Relaxed point defects in KAl5Sb4Te2 (I-4m2)

Each is one defect in a periodic cell, named by the atoms that it adds and removes. Nearby atoms may have rearranged, and its site needn't be the most stable one. Unless it was free, the lattice is the bulk crystal's, which may come from another functional.

Te in place of one Sb atom (Al50K10Sb39Te21, charge +1), relaxed in r2SCAN+rVV10:
120
Lattice="12.9281 -4.3094 0 4.3094 12.9281 0 -2.1547 -2.1547 19.7227" pbc="T T T"
Al 12.923 -4.311 0.016
Al 4.312 -0.002 0.015
Al 8.623 -0.004 0.018
Al 12.922 0.003 0.014
Al 4.308 4.31 0.034
Al 8.623 4.311 0.014
Al 12.923 4.305 0.013
Al 4.308 8.615 0.033
Al 8.623 8.611 0.014
Al 12.924 8.618 0.017
Sb 8.617 -2.157 1.57
Sb 12.93 -2.153 1.563
Sb 4.309 2.149 1.571
Sb 8.611 2.155 1.564
Sb 12.927 2.155 1.567
Sb 4.307 6.463 1.579
Sb 8.618 6.461 1.568
Sb 12.933 6.46 1.564
Sb 4.307 10.776 1.571
Sb 8.613 10.769 1.562
Al 6.46 -2.159 3.122
Al 10.774 -2.152 3.122
Al 2.152 2.153 3.127
Al 6.463 2.153 3.129
Al 10.768 2.155 3.122
Al 2.148 6.461 3.131
Al 6.468 6.464 3.13
Al 10.777 6.459 3.122
Al 15.081 6.463 3.129
Al 6.464 10.771 3.126
Sb 2.155 -0.002 4.676
Sb 6.463 -0.005 4.674
Sb 10.775 0.001 4.675
Sb 2.153 4.307 4.68
Sb 6.463 4.309 4.677
Sb 10.774 4.306 4.675
Sb 15.082 4.307 4.678
Sb 6.466 8.618 4.678
Sb 10.773 8.615 4.671
Sb 15.084 8.622 4.673
Al -0.001 0.001 6.22
Al 4.311 -0.001 6.219
Al 8.619 -0.003 6.217
Al 12.926 -0.002 6.226
Al 4.309 4.308 6.223
Al 8.619 4.308 6.219
Al 12.927 4.306 6.22
Al 4.31 8.614 6.22
Al 8.622 8.615 6.219
Al 12.927 8.619 6.214
Te 4.317 -2.157 7.786
Te 8.621 -2.157 7.786
Te 12.93 -2.158 7.798
Te 4.316 2.152 7.794
Te 8.62 2.152 7.786
Te 12.927 2.154 7.798
Te 4.313 6.462 7.795
Te 8.624 6.462 7.789
Te 12.925 6.464 7.782
Te 4.311 10.771 7.784
K 10.765 -4.314 9.837
K 2.157 -0.01 9.826
K 6.467 -0.012 9.836
K 10.758 -0.003 9.824
K 2.157 4.31 9.81
K 6.48 4.307 9.824
K 10.772 4.315 9.838
K 15.081 4.317 9.827
K 6.472 8.621 9.838
K 10.775 8.62 9.849
Te 8.623 -2.157 11.944
Te 4.313 -2.136 11.946
Te 8.616 2.154 11.943
Te 12.926 6.446 11.946
Te 8.608 6.466 11.943
Te 4.309 10.771 11.945
Te 12.941 2.134 11.974
Te 0.016 2.174 11.972
Te 4.29 2.177 11.972
Te 4.288 6.443 11.973
Al 6.467 -2.163 13.514
Al 10.762 -2.179 13.519
Al 2.158 -2.147 13.504
Al 2.153 2.079 13.491
Al 6.472 2.14 13.52
Al 10.761 2.163 13.522
Al 15.08 6.449 13.505
Al 2.152 6.531 13.493
Al 6.47 6.482 13.52
Al 10.768 6.467 13.51
Sb 10.772 -0.008 15.048
Sb 6.463 4.31 15.047
Sb 6.463 -4.313 15.063
Sb 10.768 -4.329 15.063
Sb 2.16 -0.006 15.094
Sb 6.477 -0.008 15.063
Te 2.153 4.305 15.09
Sb 10.756 4.314 15.06
Sb 2.148 8.617 15.094
Sb 6.468 8.634 15.063
Al 8.613 -4.316 16.621
Al -0.015 -0.015 16.621
Al 4.332 -0.016 16.625
Al 8.624 -0.006 16.631
Al 8.611 4.312 16.631
Al 12.902 4.32 16.623
Al 4.323 8.627 16.622
Al 8.623 8.62 16.621
Al 12.851 -0.002 16.68
Al 4.384 4.305 16.68
Sb -0.002 -2.157 18.186
Sb 4.315 -2.162 18.184
Sb 8.62 -2.163 18.176
Sb 0.012 2.135 18.18
Sb 4.297 2.135 18.183
Sb 8.618 2.153 18.174
Sb 12.94 2.169 18.18
Sb 4.297 6.477 18.181
Sb 8.617 6.469 18.177
Sb 12.924 6.464 18.184

Sb in place of one Al atom (Al49K10Sb41Te20, charge +2), relaxed in r2SCAN+rVV10:
120
Lattice="12.9281 -4.3094 0 4.3094 12.9281 0 -2.1547 -2.1547 19.7227" pbc="T T T"
Sb -0.001 -0.001 0
Al 8.604 0.015 0.007
Al 8.618 4.308 -0.001
Al 8.629 8.604 0.006
Al 4.368 0.005 0.057
Al 12.866 8.614 0.06
Sb 8.601 -2.141 1.558
Sb 4.323 2.174 1.563
Sb 8.613 2.161 1.56
Sb 12.922 2.155 1.575
Sb 12.911 6.442 1.561
Sb 4.311 6.464 1.575
Sb 8.621 6.457 1.557
Sb 8.628 10.761 1.556
Sb 12.925 -2.01 1.658
Sb 4.307 10.627 1.658
Al 6.46 -2.156 3.138
Al 6.475 2.155 3.133
Al 10.759 2.16 3.123
Al 2.152 6.463 3.122
Al 6.476 6.457 3.121
Al 10.759 6.461 3.131
Al 10.7 -2.164 3.165
Al 2.222 2.143 3.164
Al 15.011 6.476 3.166
Al 6.531 10.779 3.165
Sb 2.154 -0.003 4.698
Sb 6.463 -0.001 4.674
Sb 10.775 0.009 4.678
Sb 2.15 4.316 4.68
Sb 6.464 4.31 4.676
Sb 10.77 4.308 4.676
Sb 15.084 4.301 4.68
Sb 6.464 8.606 4.678
Sb 10.769 8.616 4.674
Sb 15.08 8.621 4.702
Al 0 0 6.246
Al 4.324 -0.003 6.237
Al 8.612 -0.004 6.228
Al 12.925 -0.002 6.234
Al 4.316 4.306 6.227
Al 8.617 4.308 6.227
Al 12.918 4.311 6.227
Al 4.311 8.617 6.231
Al 8.623 8.616 6.233
Al 12.909 8.618 6.237
Te 4.314 -2.158 7.791
Te 8.622 -2.155 7.788
Te 12.928 -2.154 7.795
Te 8.627 2.149 7.785
Te 4.31 2.153 7.788
Te 12.935 2.156 7.787
Te 4.309 6.461 7.786
Te 8.618 6.462 7.79
Te 12.931 6.461 7.789
Te 4.31 10.77 7.79
K 10.769 -4.309 9.862
K 2.163 -0.003 9.866
K 6.466 0.002 9.864
K 10.773 0.009 9.867
K 2.157 4.314 9.868
K 6.464 4.305 9.862
K 10.765 4.307 9.86
K 2.153 8.614 9.86
K 6.467 8.614 9.862
K 10.769 8.621 9.861
Te 4.31 -2.155 11.94
Te 8.614 -2.153 11.936
Te -0.001 2.155 11.938
Te 4.307 2.154 11.936
Te 8.617 2.16 11.937
Te 12.923 2.151 11.937
Te 4.307 6.465 11.936
Te 8.616 6.472 11.938
Te 12.925 6.468 11.935
Te 4.309 10.776 11.935
Al 2.154 -2.155 13.494
Al 6.465 -2.147 13.501
Al 10.771 -2.142 13.49
Al 10.771 2.148 13.497
Al 2.154 2.157 13.495
Al 6.462 2.154 13.498
Al 2.152 6.446 13.489
Al 6.46 6.454 13.498
Al 10.772 6.462 13.494
Al 15.081 6.463 13.482
Sb 6.457 -4.314 15.048
Sb 10.776 -4.311 15.03
Sb 2.166 -0.004 15.047
Sb 6.463 0.002 15.05
Sb 10.759 4.311 15.047
Sb 2.151 8.616 15.027
Sb 6.473 8.62 15.046
Sb 10.771 -0.001 15.052
Sb 2.155 4.305 15.05
Sb 6.466 4.306 15.05
Al 8.63 -4.242 16.562
Al 4.314 0.012 16.602
Al 8.616 0.01 16.594
Al 12.928 -0.002 16.587
Al -0.007 0.068 16.562
Al 12.933 4.238 16.56
Al 4.311 4.296 16.593
Al 8.612 4.297 16.605
Al 4.298 8.546 16.559
Al 8.619 8.618 16.605
Sb 0.145 -2.158 18.066
Sb 12.781 6.462 18.07
Sb 4.31 -2.151 18.151
Sb 8.597 -2.141 18.166
Sb 12.915 2.139 18.168
Sb 0.013 2.167 18.17
Sb 4.314 2.157 18.166
Sb 8.614 2.15 18.166
Sb 4.327 6.447 18.165
Sb 8.618 6.461 18.153
Al 10.767 -2.096 19.667
Al 10.759 2.141 19.719
Al 2.169 2.166 19.72
Al 2.157 6.403 19.668

One K vacancy (Al50K9Sb40Te20, charge -1), relaxed in r2SCAN+rVV10:
119
Lattice="12.9281 -4.3094 0 4.3094 12.9281 0 -2.1547 -2.1547 19.7227" pbc="T T T"
Al 8.617 0.007 0.005
Al 12.931 0 0.004
Al 4.309 4.311 0
Al 8.618 4.308 0.001
Al 12.928 4.308 -0.002
Al 4.309 8.618 -0.001
Al 8.612 8.622 -0.001
Al 12.93 8.621 0.001
Sb 4.308 10.777 1.55
Sb 12.936 -2.155 1.557
Sb 8.624 -2.15 1.558
Sb 4.309 2.157 1.556
Sb 8.617 2.159 1.565
Sb 12.929 2.155 1.558
Sb 4.304 6.465 1.556
Sb 8.611 6.465 1.554
Sb 12.929 6.465 1.553
Sb 8.616 10.778 1.552
Al 6.464 -2.155 3.108
Al 10.78 -2.143 3.118
Al 10.776 2.15 3.12
Al 2.159 2.156 3.123
Al 6.46 2.164 3.122
Al 2.152 6.463 3.121
Al 6.458 6.457 3.117
Al 10.77 6.465 3.105
Al 15.082 6.462 3.11
Al 6.463 10.781 3.11
Sb 2.157 -0.002 4.669
Sb 6.472 -0.003 4.658
Sb 10.799 0.002 4.687
Sb 2.153 4.31 4.674
Sb 6.441 4.312 4.686
Sb 10.767 4.314 4.657
Sb 15.083 4.313 4.665
Sb 6.468 8.621 4.653
Sb 10.771 8.618 4.662
Sb 15.08 8.621 4.654
Al -0.009 0.01 6.214
Al 4.321 0.009 6.214
Al 8.626 0.002 6.21
Al 8.613 4.307 6.21
Al 12.92 4.301 6.211
Al 4.319 8.613 6.211
Al 8.614 8.619 6.213
Al 12.93 8.618 6.21
Al 12.954 0.001 6.259
Al 4.283 4.309 6.254
Te 4.304 -2.158 7.782
Te 8.625 -2.155 7.779
Te 12.958 -2.177 7.778
Te 4.276 2.132 7.776
Te 8.617 2.155 7.781
Te 12.962 2.179 7.776
Te 4.284 6.486 7.771
Te 8.614 6.462 7.781
Te 12.941 6.467 7.779
Te 4.31 10.774 7.777
K 10.794 -4.301 9.857
K 6.458 0.022 9.867
K 10.9 0.005 9.856
K 2.151 0.127 9.87
K 6.339 4.305 9.855
K 10.781 4.29 9.868
K 2.16 8.494 9.868
K 6.443 8.612 9.856
K 10.774 8.621 9.863
Te 4.308 -2.145 11.945
Te 8.614 -2.143 11.943
Te -0.025 2.192 11.942
Te 4.327 2.191 11.95
Te 8.618 2.157 11.946
Te 4.334 6.432 11.945
Te 8.621 6.463 11.942
Te 12.929 6.463 11.945
Te 4.309 10.775 11.935
Te 12.907 2.13 11.95
Al 6.464 -2.151 13.514
Al 10.783 -2.163 13.51
Al 2.15 -2.148 13.512
Al 6.455 2.147 13.509
Al 2.15 2.182 13.467
Al 10.781 2.163 13.511
Al 2.158 6.438 13.468
Al 6.454 6.474 13.511
Al 10.772 6.462 13.513
Al 15.088 6.461 13.512
Sb 2.15 0.024 15.036
Sb 2.157 8.598 15.035
Sb 6.464 -4.309 15.064
Sb 10.771 -4.314 15.067
Sb 6.463 -0.001 15.069
Sb 10.771 -0.001 15.057
Sb 2.155 4.309 15.051
Sb 6.467 4.31 15.057
Sb 10.774 4.312 15.07
Sb 6.466 8.627 15.066
Al 8.618 -4.311 16.617
Al 0.006 0.005 16.605
Al 4.298 0.007 16.603
Al 8.622 -0.002 16.612
Al 12.929 -0.002 16.602
Al 4.309 4.309 16.602
Al 8.615 4.314 16.613
Al 12.939 4.304 16.604
Al 4.302 8.619 16.603
Al 8.618 8.624 16.617
Sb 0.002 -2.152 18.161
Sb 8.619 -2.153 18.176
Sb 4.311 -2.145 18.168
Sb 12.93 2.15 18.166
Sb 0 2.158 18.169
Sb 4.309 2.158 18.168
Sb 8.618 2.155 18.169
Sb 4.306 6.464 18.163
Sb 8.617 6.468 18.174
Sb 12.93 6.458 18.167
Al -2.151 -2.15 19.718
Al 2.155 -2.151 19.72

Sb in place of one Te atom (Al50K10Sb41Te19, charge -1), relaxed in r2SCAN+rVV10:
120
Lattice="12.9281 -4.3094 0 4.3094 12.9281 0 -2.1547 -2.1547 19.7227" pbc="T T T"
Al 0.001 0.003 0.039
Al 4.311 0.004 0.031
Al 8.619 -0.004 0.034
Al 12.929 -0.004 0.039
Al 4.31 4.31 0.032
Al 8.616 4.306 0.031
Al 12.928 4.308 0.03
Al 4.312 8.623 0.032
Al 8.622 8.624 0.032
Al 12.927 8.62 0.034
Sb 8.631 -2.156 1.591
Sb 12.929 -2.155 1.596
Sb 4.299 2.157 1.588
Sb 8.619 2.153 1.585
Sb 12.926 2.157 1.585
Sb 4.306 6.468 1.582
Sb 8.62 6.464 1.576
Sb 12.932 6.463 1.582
Sb 4.309 10.774 1.588
Sb 8.616 10.778 1.585
Al 6.467 -2.155 3.135
Al 10.771 2.136 3.149
Al 6.46 2.158 3.137
Al 2.154 6.453 3.15
Al 6.466 6.47 3.133
Al 10.773 6.457 3.135
Al 10.777 -2.159 3.172
Al 2.155 2.158 3.171
Al 15.083 6.478 3.152
Al 6.465 10.793 3.152
Sb 2.119 -0.001 4.715
Sb 6.465 0.001 4.683
Sb 10.811 0.002 4.714
Sb 2.119 4.318 4.714
Sb 6.464 4.318 4.685
Sb 10.775 4.305 4.688
Sb 15.084 4.31 4.684
Sb 6.464 8.621 4.686
Sb 10.772 8.613 4.682
Sb 15.121 8.611 4.718
Al 4.298 0.002 6.218
Al 8.632 -0.002 6.218
Al 4.296 4.299 6.22
Al 8.62 4.307 6.234
Al 12.932 4.313 6.239
Al 4.308 8.615 6.238
Al 8.618 8.621 6.234
Al 12.94 8.63 6.219
Al 12.929 -0.11 6.361
Al 0.001 0.109 6.364
Te 4.287 -2.156 7.803
Te 8.572 -2.149 7.786
Te 4.36 2.148 7.787
Te 8.648 2.155 7.802
Te 12.937 2.193 7.798
Te 4.329 6.449 7.794
Te 8.623 6.463 7.809
Te 12.919 6.479 7.793
Te 4.306 10.733 7.801
Sb 12.932 -2.154 7.99
K 10.782 -4.292 9.845
K 2.146 0.018 9.844
K 10.78 -0.018 9.846
K 2.145 4.298 9.842
K 6.464 0.001 9.874
K 6.463 4.308 9.873
K 10.788 4.286 9.861
K 2.157 8.622 9.851
K 6.453 8.641 9.862
K 10.775 8.622 9.875
Te 8.618 -2.151 11.975
Te 4.31 -2.148 11.968
Te 8.617 2.15 11.966
Te 0 2.158 12.008
Te 4.306 2.159 11.971
Te 12.927 2.152 11.974
Te 4.308 6.467 11.968
Te 8.618 6.467 11.964
Te 12.926 6.469 11.968
Te 4.309 10.783 11.972
Al 2.154 -2.151 13.536
Al 6.465 -2.155 13.538
Al 10.777 -2.155 13.548
Al 10.773 2.149 13.536
Al 2.151 2.156 13.548
Al 6.46 2.155 13.533
Al 2.153 6.461 13.539
Al 6.462 6.465 13.535
Al 10.773 6.463 13.537
Al 15.084 6.468 13.536
Sb 6.466 -4.31 15.088
Sb 10.771 -4.311 15.091
Sb 2.157 -0.001 15.09
Sb 6.464 0.002 15.085
Sb 10.768 0.001 15.091
Sb 2.158 4.312 15.093
Sb 6.466 4.31 15.084
Sb 10.774 4.307 15.083
Sb 2.154 8.62 15.083
Sb 6.462 8.62 15.082
Al 8.62 -4.312 16.646
Al 0.001 0.002 16.641
Al 4.311 -0.001 16.641
Al 8.616 0.001 16.643
Al 12.927 0 16.64
Al 4.312 4.313 16.643
Al 8.62 4.309 16.64
Al 12.929 4.31 16.641
Al 4.308 8.622 16.64
Al 8.618 8.619 16.637
Sb -0.001 -2.151 18.199
Sb 4.313 -2.157 18.196
Sb 8.621 -2.154 18.201
Sb 0 2.156 18.199
Sb 4.309 2.156 18.196
Sb 8.617 2.156 18.199
Sb 12.931 2.154 18.197
Sb 4.314 6.469 18.198
Sb 8.62 6.465 18.194
Sb 12.929 6.462 18.203
